Relaxed surfaces of Fe10Mn4Si4Bi5 (Cmmm)

Miller indices refer to the conventional cell with roughly a = 14.1 Å, b = 4.6 Å, c = 11.2 Å. A slab's termination, or an adsorbate's site, needn't be the most stable one. Unless it was free, the lattice is the bulk crystal's, which may come from another functional.

A (001) slab (5 Bi, 10 Fe, 4 Mn and 4 Si atoms, net moment 38.7 μB), relaxed in r2SCAN:
23
Lattice="4.5979 0 0 2.299 7.2161 0 0 0 25.6329" pbc="T T F"
Bi 4.598 2.571 7.27
Mn 2.299 2.834 8.906
Bi 2.299 0.038 9.076
Mn 4.598 4.571 9.086
Fe 4.598 1.699 10.117
Fe 2.299 5.635 10.254
Si 1.154 3.623 10.984
Si 3.444 3.623 10.984
Fe 2.299 1.512 11.52
Fe 4.598 5.687 11.604
Bi 0 0 12.816
Fe 4.598 2.719 12.794
Fe 2.299 4.498 12.838
Fe 2.299 1.529 14.029
Fe 4.598 5.704 14.113
Si 1.145 3.593 14.649
Si 3.453 3.593 14.649
Fe 4.598 1.581 15.379
Fe 2.299 5.517 15.516
Mn 2.299 2.645 16.547
Bi 4.598 7.178 16.557
Mn 4.598 4.382 16.727
Bi 2.299 4.645 18.363

A (100) slab (20 Bi, 40 Fe, 16 Mn and 16 Si atoms, net moment 156.2 μB), relaxed in r2SCAN:
92
Lattice="4.5979 0 0 0 22.3458 0 0 0 28.8921" pbc="T T F"
Bi 2.299 2.903 7.102
Bi 2.299 19.443 7.102
Bi 0 11.173 7.618
Fe 0 2.623 8.926
Bi 0 5.755 8.896
Bi 0 16.59 8.896
Fe 0 19.723 8.926
Fe 2.299 1.177 9.035
Fe 2.299 21.169 9.035
Fe 0 8.638 9.161
Fe 2.299 9.971 9.15
Fe 2.299 12.375 9.15
Fe 0 13.708 9.161
Mn 2.299 3.966 9.744
Mn 2.299 18.38 9.744
Mn 2.299 7.346 9.91
Mn 2.299 15 9.91
Fe 0 0 9.982
Fe 0 11.173 10.365
Si 1.143 1.987 10.9
Si 3.455 1.987 10.9
Si 1.143 20.359 10.9
Si 3.455 20.359 10.9
Si 1.156 9.255 11.124
Si 3.441 9.255 11.124
Si 1.156 13.091 11.124
Si 3.441 13.091 11.124
Fe 2.299 0 11.516
Mn 0 4.069 11.52
Mn 0 18.277 11.52
Mn 0 7.198 11.687
Mn 0 15.148 11.687
Fe 2.299 11.173 11.924
Bi 2.299 5.611 12.303
Bi 2.299 16.735 12.303
Fe 2.299 2.725 12.829
Fe 2.299 19.621 12.829
Fe 0 1.249 12.893
Fe 0 21.097 12.893
Fe 2.299 8.485 13.032
Fe 2.299 13.861 13.032
Fe 0 9.939 13.152
Fe 0 12.407 13.152
Bi 2.299 0 14.258
Bi 0 3.654 14.364
Bi 0 18.692 14.364
Bi 0 7.519 14.528
Bi 0 14.827 14.528
Bi 2.299 11.173 14.634
Fe 0 1.234 15.741
Fe 0 21.112 15.741
Fe 2.299 2.688 15.861
Fe 2.299 19.658 15.861
Fe 0 9.924 15.999
Fe 0 12.421 15.999
Fe 2.299 8.448 16.063
Fe 2.299 13.898 16.063
Bi 2.299 5.562 16.59
Bi 2.299 16.784 16.59
Fe 2.299 0 16.968
Mn 0 3.975 17.205
Mn 0 18.371 17.205
Mn 0 7.104 17.372
Fe 2.299 11.173 17.377
Mn 0 15.241 17.372
Si 1.156 1.918 17.768
Si 3.441 1.918 17.768
Si 1.156 20.428 17.768
Si 3.441 20.428 17.768
Si 1.143 9.186 17.992
Si 3.455 9.186 17.992
Si 1.143 13.16 17.992
Si 3.455 13.16 17.992
Fe 0 0 18.527
Fe 0 11.173 18.91
Mn 2.299 3.827 18.982
Mn 2.299 18.519 18.982
Mn 2.299 7.207 19.148
Mn 2.299 15.139 19.148
Fe 2.299 1.202 19.742
Fe 0 2.535 19.731
Fe 0 19.811 19.731
Fe 2.299 21.144 19.742
Fe 2.299 9.996 19.857
Fe 2.299 12.35 19.857
Bi 0 5.418 19.996
Fe 0 8.55 19.966
Fe 0 13.796 19.966
Bi 0 16.928 19.996
Bi 0 0 21.274
Bi 2.299 8.27 21.79
Bi 2.299 14.076 21.79

A (111) slab (15 Bi, 30 Fe, 12 Mn and 12 Si atoms, net moment 119.6 μB), relaxed in r2SCAN with the first 30 atoms held:
69
Lattice="7.5734 0 0 1.3957 12.0011 0 0 0 28.2935" pbc="T T F"
Fe 0.798 0.174 11.608
Bi 6.876 2.486 12.002
Fe 4.988 10.703 11.987
Si 3.787 8.677 12.077
Fe 1.603 7.743 12.259
Mn 4.24 6.312 12.601
Bi 7.573 10.402 12.754
Mn 1.938 2.49 12.906
Fe 4.575 1.06 13.248
Si 2.391 0.126 13.43
Bi 6.876 6.317 13.505
Fe 2.586 10.101 13.52
Fe 5.38 8.629 13.899
Si 3.089 7.877 14.116
Fe 0.207 0.687 14.198
Bi 4.245 3.826 14.219
Mn 1.938 5.699 14.165
Fe 8.371 8.281 14.787
Fe 5.38 10.924 14.799
Mn 2.844 1.504 15.421
Bi 0.537 3.377 15.366
Fe 4.575 6.516 15.387
Si 3.089 11.327 15.469
Fe 8.371 10.576 15.686
Bi 5.48 0.887 16.081
Fe 3.592 9.103 16.065
Si 2.391 7.078 16.156
Fe 7.78 6.144 16.338
Mn 2.844 4.713 16.679
Bi 6.178 8.803 16.832
Bi 2.036 7.522 7.523
Si 5.77 10.033 7.93
Bi 0.671 0.202 8.239
Fe 8.195 9.787 8.205
Fe 3.334 9.722 8.256
Fe 6.892 11.978 8.541
Si 4.071 1.786 9.183
Fe 6.497 1.99 9.44
Fe 4.486 11.507 9.585
Mn 7.899 7.525 9.786
Si 4.789 9.14 9.925
Bi 5.516 5.685 9.998
Fe 1.599 2.048 10.13
Mn 3.173 7.285 10.091
Fe 6.989 9.955 10.172
Fe 2.261 9.831 10.502
Fe 5.393 0.364 10.906
Mn 4.246 3.33 11.212
Bi 1.834 5.027 11.187
Si 3.181 1.031 11.36
Fe 6.015 8.036 11.566
Mn 0.561 0.88 16.976
Fe 4.578 11.528 17.312
Si 2.378 10.486 17.563
Fe 1.199 8.459 17.677
Bi 5.448 4.853 17.762
Fe 4.018 7.16 17.814
Mn 0.521 4.104 18.206
Fe 7.801 11.153 18.173
Bi 2.835 2.257 18.322
Si 1.802 6.227 18.45
Fe 7.087 6.845 18.591
Fe 4.114 9.44 18.703
Fe 7.1 9.161 19.419
Bi 7.004 1.728 19.536
Mn 2.975 11.868 19.465
Si 1.872 9.537 19.758
Bi 5.471 11.115 20.38
Mn 8.145 11.299 20.787

A (110) slab (15 Bi, 30 Fe, 12 Mn and 12 Si atoms, net moment 119.2 μB), relaxed in r2SCAN with the first 27 atoms held:
69
Lattice="7.5734 0 0 0 11.1729 0 0 0 27.8107" pbc="T T F"
Fe 1.603 2.656 11.506
Fe 1.603 8.517 11.506
Bi 1.933 5.586 11.611
Fe 2.586 0 11.819
Mn 4.24 3.863 12.346
Mn 4.24 7.31 12.346
Fe 5.38 1.232 12.709
Fe 5.38 9.94 12.709
Si 3.089 1.853 13.186
Bi 6.876 3.529 13.186
Bi 6.876 7.644 13.186
Si 3.089 9.32 13.186
Fe 0.798 1.232 13.662
Fe 0.798 9.94 13.662
Mn 1.938 3.863 14.025
Mn 1.938 7.31 14.025
Fe 3.592 0 14.552
Bi 4.245 5.586 14.76
Fe 4.575 2.656 14.865
Fe 4.575 8.517 14.865
Bi 6.178 0 15.376
Si 2.391 1.853 15.376
Si 2.391 9.32 15.376
Fe 0.207 2.656 15.887
Fe 0.207 8.517 15.887
Bi 0.537 5.586 15.992
Fe 1.19 0 16.2
Bi 3.692 5.586 7.314
Mn 5.658 3.777 8.102
Mn 5.658 7.396 8.102
Si 4.389 1.72 8.55
Si 4.389 9.453 8.55
Bi 0.743 3.397 8.578
Bi 0.743 7.776 8.578
Fe 6.73 1.212 8.779
Fe 6.73 9.961 8.779
Fe 2.071 1.215 9.493
Fe 2.071 9.958 9.493
Mn 3.275 3.881 9.607
Mn 3.275 7.292 9.607
Fe 5.028 0 10.166
Bi 5.694 5.586 10.416
Fe 5.945 2.693 10.565
Fe 5.945 8.48 10.565
Si 3.804 1.861 10.914
Si 3.804 9.312 10.914
Bi 7.562 0 11.179
Mn 2.788 3.866 16.756
Mn 2.788 7.306 16.756
Fe 4.009 1.242 17.151
Fe 4.009 9.931 17.151
Si 1.617 1.897 17.621
Bi 5.385 3.72 17.627
Bi 5.385 7.453 17.627
Si 1.617 9.276 17.621
Fe 6.932 1.235 17.8
Fe 6.932 9.937 17.8
Mn 0.48 3.92 18.408
Mn 0.48 7.253 18.408
Fe 1.947 0 18.874
Fe 3.2 2.345 19.21
Fe 3.2 8.827 19.21
Bi 2.605 5.586 19.265
Fe 5.862 2.118 19.705
Fe 5.862 9.055 19.705
Si 0.736 1.97 19.935
Si 0.736 9.203 19.935
Fe 7.052 0 19.989
Bi 4.317 0 20.424

A (310) slab (20 Bi, 40 Fe, 16 Mn and 16 Si atoms, net moment 160.1 μB), relaxed in r2SCAN with the first 36 atoms held:
92
Lattice="9.9819 0 0 0 11.1729 0 0 0 28.5155" pbc="T T F"
Fe 1.961 2.656 11.553
Fe 1.961 8.517 11.553
Fe 5.9 1.232 12.138
Fe 5.9 9.94 12.138
Mn 9.57 3.863 12.466
Mn 9.57 7.31 12.466
Bi 3.177 0 12.716
Si 8.168 1.853 12.716
Si 8.168 9.32 12.716
Mn 6.765 3.863 12.965
Mn 6.765 7.31 12.965
Fe 0.454 1.232 13.293
Fe 0.454 9.94 13.293
Fe 4.393 2.656 13.878
Fe 4.393 8.517 13.878
Bi 4.644 5.586 14.117
Fe 8.02 0 14.165
Si 6.579 1.853 14.378
Bi 1.588 3.529 14.378
Bi 1.588 7.644 14.378
Si 6.579 9.32 14.378
Fe 5.139 0 14.591
Bi 8.515 5.586 14.638
Fe 8.766 2.656 14.877
Fe 8.766 8.517 14.877
Fe 2.723 1.232 15.462
Fe 2.723 9.94 15.462
Mn 6.393 3.863 15.79
Mn 6.393 7.31 15.79
Bi 0 0 16.04
Si 4.991 1.853 16.04
Si 4.991 9.32 16.04
Mn 3.588 3.863 16.289
Mn 3.588 7.31 16.289
Fe 7.259 1.232 16.617
Fe 7.259 9.94 16.617
Bi 1.11 5.586 7.361
Si 3.119 1.982 7.545
Fe 0.71 2.733 7.452
Fe 0.71 8.44 7.452
Si 3.119 9.191 7.545
Bi 7.863 3.101 7.64
Bi 7.863 8.072 7.64
Fe 4.301 0 8.051
Fe 1.723 0 8.179
Fe 5.306 2.3 8.663
Fe 5.306 8.873 8.663
Fe 9.321 1.174 8.917
Fe 9.321 9.999 8.917
Mn 2.78 4.008 9.039
Mn 2.78 7.165 9.039
Bi 6.762 0 9.144
Si 1.504 1.956 9.406
Si 1.504 9.217 9.406
Mn 9.853 3.916 9.545
Mn 9.853 7.257 9.545
Fe 3.598 1.227 10.098
Fe 3.598 9.946 10.098
Fe 7.547 2.635 10.543
Fe 7.547 8.538 10.543
Bi 7.821 5.586 10.726
Fe 1.147 0 10.833
Si 9.786 1.938 11.049
Bi 4.763 3.619 11.03
Bi 4.763 7.554 11.03
Si 9.786 9.235 11.049
Fe 8.422 0 11.316
Bi 1.67 5.586 11.278
Fe 1.238 2.651 17.179
Fe 1.238 8.522 17.179
Bi 1.52 5.586 17.427
Fe 4.804 0 17.462
Si 3.332 1.876 17.73
Si 3.332 9.297 17.73
Bi 8.336 3.522 17.823
Bi 8.336 7.65 17.823
Fe 1.918 0 17.919
Fe 5.584 2.668 18.124
Fe 5.584 8.505 18.124
Bi 5.364 5.586 18.161
Fe 9.728 1.237 18.553
Fe 9.728 9.936 18.553
Mn 3.322 3.832 19.231
Mn 3.322 7.34 19.231
Bi 6.928 0 19.314
Mn 0.501 3.745 19.559
Mn 0.501 7.428 19.559
Fe 4.246 1.216 19.716
Si 1.835 1.672 19.677
Si 1.835 9.501 19.677
Fe 4.246 9.957 19.716
Bi 1.988 5.586 21.056

A (221) slab (25 Bi, 50 Fe, 20 Mn and 20 Si atoms, net moment 201.8 μB), relaxed in r2SCAN with the first 41 atoms held:
115
Lattice="7.5734 0 0 1.3957 22.7712 0 0 0 25.0823" pbc="T T F"
Fe 2.193 21.049 10.622
Si 3.089 1.397 10.748
Si 3.787 12.782 10.748
Bi 5.64 16.565 10.862
Mn 4.24 6.913 10.974
Fe 0.798 0.696 11.096
Bi 6.876 3.042 11.071
Fe 2.586 10.806 11.2
Fe 1.603 13.472 11.404
Fe 5.971 19.42 11.529
Fe 4.988 22.087 11.733
Fe 5.38 9.425 11.836
Bi 6.876 7.08 11.862
Mn 1.938 3.208 11.959
Bi 1.933 16.328 12.071
Si 3.089 8.724 12.185
Si 3.787 20.11 12.185
Fe 5.38 11.844 12.311
Mn 4.24 14.495 12.46
Fe 1.603 19.224 12.531
Bi 7.573 21.928 12.541
Fe 4.575 1.862 12.551
Mn 1.938 6.59 12.622
Fe 0.798 9.242 12.772
Si 2.391 0.975 12.898
Si 3.089 12.361 12.898
Bi 4.245 4.758 13.012
Mn 4.24 17.878 13.123
Fe 0.798 11.66 13.246
Bi 6.876 14.006 13.22
Fe 2.586 21.77 13.35
Fe 0.207 1.665 13.553
Fe 4.575 7.613 13.679
Fe 3.592 10.28 13.882
Bi 6.876 18.044 14.012
Fe 5.38 20.389 13.986
Mn 1.938 14.172 14.108
Bi 0.537 4.521 14.22
Si 2.391 8.303 14.334
Si 3.089 19.689 14.334
Fe 3.984 0.037 14.46
Bi 0.595 7.975 7.539
Si 4.49 9.583 7.688
Bi 3.627 17.208 7.749
Si 5.331 20.903 7.662
Mn 3.255 4.265 7.818
Fe 7.762 20.745 7.826
Fe 5.051 0.132 7.974
Fe 6.737 10.188 8.017
Bi 0.148 0.344 8.177
Si 3.636 1.933 8.282
Mn 3.274 7.396 8.318
Mn 5.626 15.257 8.288
Fe 2.926 20.392 8.339
Fe 6.66 12.607 8.409
Si 4.333 13.157 8.362
Fe 5.877 2.626 8.541
Bi 5.551 5.63 8.476
Fe 2.177 10.006 8.604
Bi 8.313 14.704 8.636
Mn 5.724 18.72 8.82
Fe 4.128 22.585 9.111
Fe 2.081 12.383 9.18
Fe 1.59 2.544 9.386
Fe 5.972 8.368 9.484
Fe 4.981 11.125 9.547
Bi 8.39 18.746 9.552
Mn 3.253 15.038 9.781
Bi 1.805 5.372 9.918
Fe 6.815 21.2 9.917
Si 3.823 9.136 9.977
Si 4.547 20.516 9.983
Fe 5.321 0.878 10.247
Mn 4.231 3.531 10.345
Fe 1.613 8.242 10.359
Fe 5.94 13.665 10.484
Mn 3.393 18.394 10.458
Bi 7.544 10.94 10.563
Bi 6.207 10.146 14.52
Mn 2.784 2.691 14.624
Fe 7.811 7.42 14.599
Fe 4.565 12.844 14.723
Mn 1.947 17.555 14.738
Fe 8.431 20.208 14.835
Si 1.631 0.569 15.099
Si 2.354 11.95 15.106
Bi 4.373 15.714 15.164
Fe 8.331 22.657 15.165
Mn 2.925 6.047 15.302
Bi 5.361 2.34 15.531
Fe 1.196 9.96 15.536
Fe 7.779 12.717 15.598
Fe 4.587 18.541 15.696
Fe 4.097 8.702 15.902
Fe 3.446 21.272 15.972
Mn 0.453 2.365 16.262
Bi 5.438 6.382 16.447
Fe 4.001 11.079 16.478
Fe 7.874 18.459 16.542
Bi 8.2 15.455 16.606
Fe 3.252 0.694 16.743
Si 1.844 7.929 16.72
Fe 7.091 8.478 16.673
Mn 0.552 5.828 16.795
Mn 2.904 13.69 16.765
Si 2.542 19.152 16.8
Bi 6.03 20.742 16.906
Fe 7.015 10.897 17.065
Fe 8.7 20.954 17.108
Fe 5.989 0.34 17.256
Bi 2.551 3.878 17.333
Mn 2.923 16.821 17.264
Si 0.846 0.183 17.421
Si 1.688 11.503 17.394
Bi 5.582 13.111 17.544

A (311) slab (20 Bi, 40 Fe, 16 Mn and 16 Si atoms, net moment 159.5 μB), relaxed in r2SCAN with the first 40 atoms held:
92
Lattice="9.9819 0 0 3.1769 11.6568 0 0 0 28.1878" pbc="T T F"
Mn 9.942 5.527 11.4
Fe 5.138 10.39 11.374
Fe 8.315 1.361 11.856
Fe 7.57 4.11 11.931
Mn 2.765 8.973 11.904
Si 9.756 3.198 12.181
Fe 9.077 11.588 12.34
Mn 9.942 8.831 12.383
Bi 4.765 4.804 12.659
Si 11.345 10.829 12.717
Fe 1.961 3.825 12.889
Fe 5.9 2.294 13.043
Bi 7.82 6.85 12.996
Bi 3.177 0.948 13.245
Fe 3.631 11.259 13.447
Bi 11.692 6.702 13.495
Fe 7.57 9.728 13.602
Si 8.168 2.724 13.774
Bi 4.765 8.748 13.832
Mn 9.57 4.722 14.108
Fe 10.436 1.964 14.15
Si 9.756 10.355 14.31
Fe 8.02 0.535 14.634
Mn 6.765 4.579 14.586
Fe 11.943 9.443 14.56
Fe 5.139 0.413 15.042
Fe 4.393 3.162 15.116
Mn 9.57 8.025 15.09
Si 6.579 2.25 15.367
Fe 5.9 10.64 15.526
Mn 6.765 7.883 15.569
Bi 1.588 3.856 15.844
Si 8.168 9.881 15.903
Fe 8.766 2.877 16.075
Fe 2.723 1.346 16.229
Bi 4.644 5.903 16.182
Bi 0 0 16.431
Fe 10.436 10.311 16.633
Bi 8.515 5.754 16.68
Fe 4.393 8.78 16.788
Fe 0.609 0.234 7.466
Bi 11.013 11.11 7.475
Si 3.052 0.549 7.723
Fe 4.225 2.325 8.717
Mn 5.923 9.903 8.704
Fe 8.436 11.591 8.676
Fe 1.549 2.294 8.817
Si 3.02 4.333 8.772
Fe 10.69 5.097 9
Mn 3.017 9.873 9.096
Fe 9.207 0.919 9.331
Bi 7.858 5.428 9.31
Si 1.467 0.09 9.539
Bi 10.99 7.839 9.71
Bi 6.652 2.062 9.819
Fe 9.286 3.2 9.93
Fe 5.189 4.452 9.929
Bi 4.732 7.746 10.014
Fe 3.607 0.524 10.377
Fe 10.713 10.722 10.425
Si 1.505 3.751 10.626
Bi 7.947 9.584 10.578
Mn 2.823 5.801 10.839
Fe 3.612 2.887 11.039
Si 12.961 11.264 11.14
Fe 1.163 1.497 11.438
Si 4.954 1.774 16.938
Bi 11.529 7.79 17.077
Fe 7.244 1.026 17.31
Mn 6.437 3.764 17.323
Si 6.499 9.346 17.519
Fe 8.744 8.491 17.677
Mn 3.622 3.625 17.794
Fe 7.997 11.233 17.791
Fe 1.25 2.185 18.218
Fe 5.083 11.062 18.294
Mn 6.439 7.015 18.369
Fe 2.853 9.765 18.438
Si 3.333 1.274 18.564
Mn 3.603 6.825 18.754
Bi 8.403 2.839 19.124
Fe 5.619 1.932 19.151
Fe 9.817 0.436 19.298
Si 4.892 8.863 19.367
Bi 1.704 4.81 19.636
Fe 7.289 9.35 19.637
Bi 10.131 10.709 19.551
Bi 5.412 4.715 19.949
Fe 4.338 0.04 20.212
Si 1.971 0.535 20.47
Mn 3.454 2.719 20.533
Mn 10.597 2.552 20.747

A (112) slab (15 Bi, 30 Fe, 12 Mn and 12 Si atoms, net moment 121.8 μB), relaxed in r2SCAN with the first 25 atoms held:
69
Lattice="7.5734 0 0 2.7915 14.1988 0 0 0 25.5732" pbc="T T F"
Fe 7.366 9.72 10.746
Fe 1.603 1.775 11.38
Fe 8.171 14.111 11.449
Mn 5.635 7.622 11.466
Fe 2.998 9.09 11.549
Si 5.182 10.037 11.643
Fe 6.384 12.004 12.138
Si 3.089 0.106 12.206
Fe 3.589 13.523 12.198
Bi 5.64 4.776 12.302
Bi 8.271 7.367 12.333
Mn 4.24 2.206 12.786
Mn 3.334 6.586 12.787
Bi 8.969 11.495 12.787
Bi 6.876 1.425 13.241
Bi 1.933 4.016 13.271
Si 4.485 8.686 13.367
Fe 6.776 9.468 13.375
Fe 3.981 10.987 13.435
Si 5.182 12.953 13.93
Fe 7.366 13.9 14.024
Mn 1.938 1.17 14.108
Fe 2.193 8.88 14.125
Fe 5.971 7.017 14.193
Fe 2.998 13.27 14.827
Bi 3.03 10.193 7.017
Fe 5.468 14.197 7.57
Si 7.028 12.489 7.881
Fe 9.397 12.349 8.124
Mn 8.042 10.151 8.302
Fe 4.412 12.091 8.277
Si 4.629 2.912 8.631
Bi 6.789 7.643 8.803
Fe 4.98 0.337 8.914
Fe 2.469 1.948 8.85
Bi 0.222 0.254 9.27
Mn 4.481 9.313 9.301
Bi 8.293 3.868 9.416
Mn 5.737 5.02 9.436
Si 5.996 11.281 9.738
Bi 3.271 6.762 9.794
Fe 5.683 13.608 9.988
Fe 8.25 12.045 10.159
Si 3.895 1.61 10.532
Fe 3.47 11.566 10.526
Fe 6.115 2.384 10.614
Mn 3.25 4.01 10.67
Mn 4.324 4.782 14.903
Fe 1.458 6.408 14.959
Si 3.678 7.182 15.041
Fe 6.895 11.425 15.047
Fe 9.688 10.946 15.414
Fe 4.682 9.383 15.585
Bi 4.303 2.03 15.779
Si 4.369 11.709 15.836
Mn 1.836 3.772 16.138
Bi 6.854 4.924 16.157
Bi 7.352 8.538 16.303
Mn 5.884 13.678 16.273
Fe 5.104 6.844 16.723
Fe 2.593 8.455 16.659
Bi 0.785 1.149 16.77
Si 2.944 5.88 16.942
Fe 5.953 10.9 17.296
Mn 9.896 12.84 17.271
Fe 8.542 10.641 17.449
Si 3.337 10.502 17.693
Fe 4.897 8.794 18.004
Bi 7.335 12.798 18.556

A (313) slab (25 Bi, 50 Fe, 20 Mn and 20 Si atoms, net moment 199.3 μB), relaxed in r2SCAN with the first 39 atoms held:
115
Lattice="9.9819 0 0 -0.4513 14.9756 0 0 0 26.8823" pbc="T T F"
Mn 6.765 4.929 11.24
Bi 1.71 7.315 11.155
Fe 2.723 1.304 11.351
Fe 8.766 2.755 11.863
Fe 4.392 14.011 12.042
Bi 1.588 3.74 12.071
Fe 7.259 0.535 12.213
Si 4.991 1.382 12.195
Si 1.363 11.38 12.207
Fe 9.077 12.227 12.19
Bi 4.765 9.023 12.331
Fe 1.51 13.727 12.36
Fe 7.57 10.007 12.54
Fe 3.631 11.458 13.051
Bi 4.644 5.448 13.247
Mn 9.57 7.833 13.163
Mn 6.393 3.048 13.347
Fe 1.961 9.341 13.285
Si 3.403 0.276 13.435
Si -0.226 10.273 13.447
Bi 6.354 12.762 13.441
Mn 6.765 7.501 13.535
Fe 1.216 1.208 13.597
Bi 8.515 5.101 13.635
Mn 3.588 2.716 13.72
Fe 9.077 14.066 13.831
Fe 5.589 0.542 14.343
Fe 1.215 11.798 14.522
Bi 8.393 1.526 14.551
Si 8.168 9.167 14.687
Fe 5.9 10.014 14.67
Fe 3.631 13.297 14.693
Si 1.363 14.145 14.675
Bi 1.588 6.81 14.811
Fe 8.315 11.514 14.84
Fe 4.393 7.794 15.02
Fe 0.454 9.245 15.531
Mn 6.393 5.62 15.642
Bi 1.467 3.234 15.727
Si 8.504 0.817 7.185
Bi 1.109 13.425 7.229
Fe 6.114 1.594 7.44
Fe 8.075 3.053 7.582
Fe 3.799 14.412 7.741
Si 6.25 14.437 8.061
Si 9.814 4.706 8.218
Bi 1.008 9.8 8.247
Mn 5.838 12.077 8.268
Fe 0.576 0.67 8.428
Bi 3.187 2.108 8.457
Bi 4.756 9.609 8.541
Mn 2.807 7.59 8.584
Mn 3.045 11.938 8.596
Fe 8.525 13.843 8.681
Fe 7.535 5.47 8.754
Mn -0.036 7.121 8.817
Fe 6.033 3.323 8.988
Bi 4.702 5.589 9.129
Fe 1.829 5.065 9.406
Fe 7.88 1.125 9.579
Fe 0.557 2.791 9.722
Si 4.583 13.563 9.71
Fe 2.216 14.424 9.684
Si 8.315 3.56 9.764
Bi 7.934 11.229 9.795
Fe 5.352 0.886 9.87
Fe 0.737 12.235 10.03
Fe 6.771 13.72 10.517
Bi 7.732 7.644 10.616
Mn 2.753 10.053 10.674
Fe 5.085 11.506 10.811
Mn 9.58 5.273 10.874
Si 6.628 2.517 11.035
Mn -0.047 9.708 11.02
Si 2.938 12.513 10.973
Bi 9.926 0.064 11.124
Fe 4.378 3.374 11.072
Fe 8.78 7.175 15.811
Si 6.531 8.032 15.847
Bi 3.233 10.485 15.758
Mn 3.224 0.841 15.862
Si -0.212 13.012 15.91
Mn 3.579 5.276 16.008
Fe 7.622 14.018 16.072
Mn 0.424 0.496 16.209
Bi 5.426 2.905 16.266
Fe 5.937 11.805 16.365
Fe 1.988 13.29 16.852
Fe 7.807 9.663 17.012
Si 4.843 6.989 17.118
Bi 4.773 14.296 17.087
Fe 2.62 7.758 17.16
Fe 0.509 11.1 17.199
Si 8.125 11.962 17.172
Fe 5.279 9.424 17.304
Fe 1.348 5.484 17.476
Bi 8.456 4.96 17.753
Fe 7.125 7.226 17.894
Mn 3.213 3.428 18.065
Fe 5.623 5.079 18.128
Fe 4.182 11.682 18.202
Bi 8.403 0.94 18.342
Mn 0.37 2.959 18.299
Mn -0.319 13.586 18.287
Bi -0.01 8.441 18.425
Fe 2.601 9.879 18.454
Bi 2.169 0.749 18.635
Mn 6.87 13.448 18.614
Si 3.345 5.843 18.664
Si 6.457 11.088 18.822
Fe 8.908 11.113 19.141
Fe 5.084 7.496 19.3
Fe 7.045 8.955 19.442
Si 4.655 9.732 19.697
Bi 1.616 12.1 19.653

A (010) slab (25 Bi, 50 Fe, 20 Mn and 20 Si atoms, net moment 203 μB), relaxed in r2SCAN:
115
Lattice="11.1729 0 0 0 14.4321 0 0 0 25.9548" pbc="T T F"
Si 1.244 3.375 7.135
Si 9.928 3.375 7.135
Bi 3.366 14.395 7.912
Bi 7.807 14.395 7.912
Bi 0 7.29 7.971
Bi 5.586 4.839 8.051
Bi 5.586 9.459 8.139
Mn 3.669 2.713 8.157
Mn 7.504 2.713 8.157
Fe 2.382 5.682 8.517
Fe 8.791 5.682 8.517
Mn 4.091 11.831 8.539
Mn 7.082 11.831 8.539
Fe 0 4.739 8.713
Fe 2.409 8.592 8.699
Fe 8.764 8.592 8.699
Fe 1.201 1.385 8.782
Fe 9.972 1.385 8.782
Fe 0 9.741 8.935
Fe 1.223 13.142 8.902
Fe 9.95 13.142 8.902
Si 1.96 10.876 9.215
Si 9.213 10.876 9.215
Si 1.812 3.626 9.455
Si 9.36 3.626 9.455
Mn 3.977 4.404 10.469
Mn 7.196 4.404 10.469
Bi 5.586 1.846 10.557
Bi 3.749 7.172 10.605
Bi 7.424 7.172 10.605
Mn 3.944 9.952 10.569
Mn 7.229 9.952 10.569
Fe 0 11.594 10.631
Fe 2.695 1.814 10.728
Fe 8.478 1.814 10.728
Fe 1.246 5.82 10.71
Fe 9.927 5.82 10.71
Fe 1.256 8.651 10.815
Fe 9.917 8.651 10.815
Fe 2.719 12.638 10.767
Fe 8.454 12.638 10.767
Bi 5.586 12.682 10.806
Fe 0 2.856 10.863
Bi 0 0.027 11.094
Si 2.014 3.846 11.805
Si 9.159 3.846 11.805
Si 1.952 10.669 11.755
Si 9.221 10.669 11.755
Bi 3.306 0.036 12.977
Bi 7.867 0.036 12.977
Fe 1.253 1.935 12.977
Fe 9.92 1.935 12.977
Mn 3.987 2.798 12.977
Mn 7.186 2.798 12.977
Fe 0 4.442 12.977
Bi 5.586 5.145 12.977
Fe 2.701 5.819 12.977
Fe 8.472 5.819 12.977
Bi 0 7.219 12.977
Fe 2.743 8.737 12.977
Fe 8.43 8.737 12.977
Bi 5.586 9.31 12.977
Fe 0 10.037 12.977
Mn 3.908 11.628 12.977
Mn 7.265 11.628 12.977
Fe 1.238 12.565 12.977
Fe 9.935 12.565 12.977
Si 2.014 3.846 14.15
Si 9.159 3.846 14.15
Si 1.952 10.669 14.2
Si 9.221 10.669 14.2
Bi 0 0.027 14.861
Fe 0 2.856 15.091
Fe 1.256 8.651 15.139
Fe 9.917 8.651 15.139
Bi 5.586 12.682 15.149
Fe 2.695 1.814 15.226
Fe 8.478 1.814 15.226
Fe 1.246 5.82 15.245
Fe 9.927 5.82 15.245
Fe 2.719 12.638 15.188
Fe 8.454 12.638 15.188
Bi 3.749 7.172 15.349
Bi 7.424 7.172 15.349
Fe 0 11.594 15.324
Bi 5.586 1.846 15.398
Mn 3.944 9.952 15.386
Mn 7.229 9.952 15.386
Mn 3.977 4.404 15.486
Mn 7.196 4.404 15.486
Si 1.812 3.626 16.5
Si 9.36 3.626 16.5
Si 1.96 10.876 16.739
Si 9.213 10.876 16.739
Fe 0 9.741 17.02
Fe 1.223 13.142 17.053
Fe 9.95 13.142 17.053
Fe 1.201 1.385 17.173
Fe 9.972 1.385 17.173
Fe 0 4.739 17.242
Fe 2.409 8.592 17.256
Fe 8.764 8.592 17.256
Fe 2.382 5.682 17.438
Fe 8.791 5.682 17.438
Mn 4.091 11.831 17.416
Mn 7.082 11.831 17.416
Mn 3.669 2.713 17.798
Mn 7.504 2.713 17.798
Bi 5.586 9.459 17.816
Bi 5.586 4.839 17.904
Bi 0 7.29 17.983
Bi 3.366 14.395 18.043
Bi 7.807 14.395 18.043
Si 1.244 3.375 18.819
Si 9.928 3.375 18.819
